Relaxed crystal structures

Ho2Cu2In (P4/mbm), relaxed in r2SCAN:
{"group": "P4/mbm", "cell": {"a": 7.481, "c": 3.676}, "sites": [["Ho", "4g", 0.1726, 0.6726, 0], ["Cu", "4h", 0.3803, 0.8803, 0.5], ["In", "2b", 0, 0, 0.5]]}

Ti2Nb2In (R-3m), relaxed in r2SCAN:
{"group": "R-3m", "cell": {"a": 4.646, "c": 14.695}, "sites": [["In", "3a", 0, 0, 0], ["Nb", "6c", 0, 0, 0.202], ["Ti", "6c", 0, 0, 0.4065]]}

Ti2Mo2In (I4/mmm), relaxed in r2SCAN:
{"group": "I4/mmm", "cell": {"a": 3.218, "c": 16.425}, "sites": [["In", "2a", 0, 0, 0], ["Mo", "4e", 0, 0, 0.2041], ["Ti", "4e", 0, 0, 0.3885]]}

Zr2Nb2In (I4/mmm), relaxed in r2SCAN:
{"group": "I4/mmm", "cell": {"a": 3.432, "c": 17.563}, "sites": [["In", "2a", 0, 0, 0], ["Nb", "4e", 0, 0, 0.2079], ["Zr", "4e", 0, 0, 0.3911]]}

Ti2Nb2In (I4/mmm), relaxed in r2SCAN:
{"group": "I4/mmm", "cell": {"a": 3.329, "c": 16.474}, "sites": [["In", "2a", 0, 0, 0], ["Nb", "4e", 0, 0, 0.2023], ["Ti", "4e", 0, 0, 0.3917]]}

Ta2Nb2In (I4/mmm), relaxed in r2SCAN:
{"group": "I4/mmm", "cell": {"a": 3.435, "c": 15.815}, "sites": [["In", "2a", 0, 0, 0], ["Ta", "4e", 0, 0, 0.1998], ["Nb", "4e", 0, 0, 0.395]]}

InPb2Bi2 (I4/mmm), relaxed in r2SCAN:
{"group": "I4/mmm", "cell": {"a": 3.597, "c": 23.653}, "sites": [["In", "2a", 0, 0, 0], ["Pb", "4e", 0, 0, 0.1993], ["Bi", "4e", 0, 0, 0.403]]}

Hf2Nb2In (P4/nmm), relaxed in PBEsol:
{"group": "P4/nmm", "origin": 2, "cell": {"a": 3.363, "c": 17.481}, "sites": [["Hf", "2c", 0.25, 0.25, 0.0542], ["In", "2c", 0.25, 0.25, 0.8362], ["Hf", "2c", 0.25, 0.25, 0.2711], ["Nb", "2c", 0.25, 0.25, 0.6347], ["Nb", "2c", 0.25, 0.25, 0.4526]]}

Ti2Nb2In (P4/nmm), relaxed in r2SCAN:
{"group": "P4/nmm", "origin": 2, "cell": {"a": 3.327, "c": 16.458}, "sites": [["Ti", "2c", 0.25, 0.25, 0.0466], ["In", "2c", 0.25, 0.25, 0.8474], ["Ti", "2c", 0.25, 0.25, 0.2599], ["Nb", "2c", 0.25, 0.25, 0.6484], ["Nb", "2c", 0.25, 0.25, 0.4484]]}

Zr2Nb2In (P4/nmm), relaxed in r2SCAN:
{"group": "P4/nmm", "origin": 2, "cell": {"a": 3.427, "c": 17.718}, "sites": [["Zr", "2c", 0.25, 0.25, 0.056], ["In", "2c", 0.25, 0.25, 0.8351], ["Zr", "2c", 0.25, 0.25, 0.2721], ["Nb", "2c", 0.25, 0.25, 0.6322], ["Nb", "2c", 0.25, 0.25, 0.4529]]}

Zr2Nb2In (P4/nmm), relaxed in PBEsol:
{"group": "P4/nmm", "origin": 2, "cell": {"a": 3.377, "c": 17.659}, "sites": [["Zr", "2c", 0.25, 0.25, 0.0559], ["In", "2c", 0.25, 0.25, 0.835], ["Zr", "2c", 0.25, 0.25, 0.2724], ["Nb", "2c", 0.25, 0.25, 0.6324], ["Nb", "2c", 0.25, 0.25, 0.4528]]}

Zr2Nb2In (P4/mmm), relaxed in r2SCAN:
{"group": "P4/mmm", "cell": {"a": 3.473, "c": 17.181}, "sites": [["Nb", "1a", 0, 0, 0], ["Zr", "2h", 0.5, 0.5, 0.0942], ["In", "2g", 0, 0, 0.2028], ["Zr", "2h", 0.5, 0.5, 0.3121], ["Nb", "2g", 0, 0, 0.41], ["Nb", "1d", 0.5, 0.5, 0.5]]}

Zr2Nb2In (I4/mmm), relaxed in r2SCAN:
{"group": "I4/mmm", "cell": {"a": 3.383, "c": 54.703}, "sites": [["In", "2a", 0, 0, 0], ["Zr", "4e", 0, 0, 0.4641], ["Zr", "4e", 0, 0, 0.0731], ["In", "4e", 0, 0, 0.3908], ["Zr", "4e", 0, 0, 0.145], ["Nb", "4e", 0, 0, 0.3227], ["Nb", "4e", 0, 0, 0.2052], ["Nb", "4e", 0, 0, 0.2647]]}
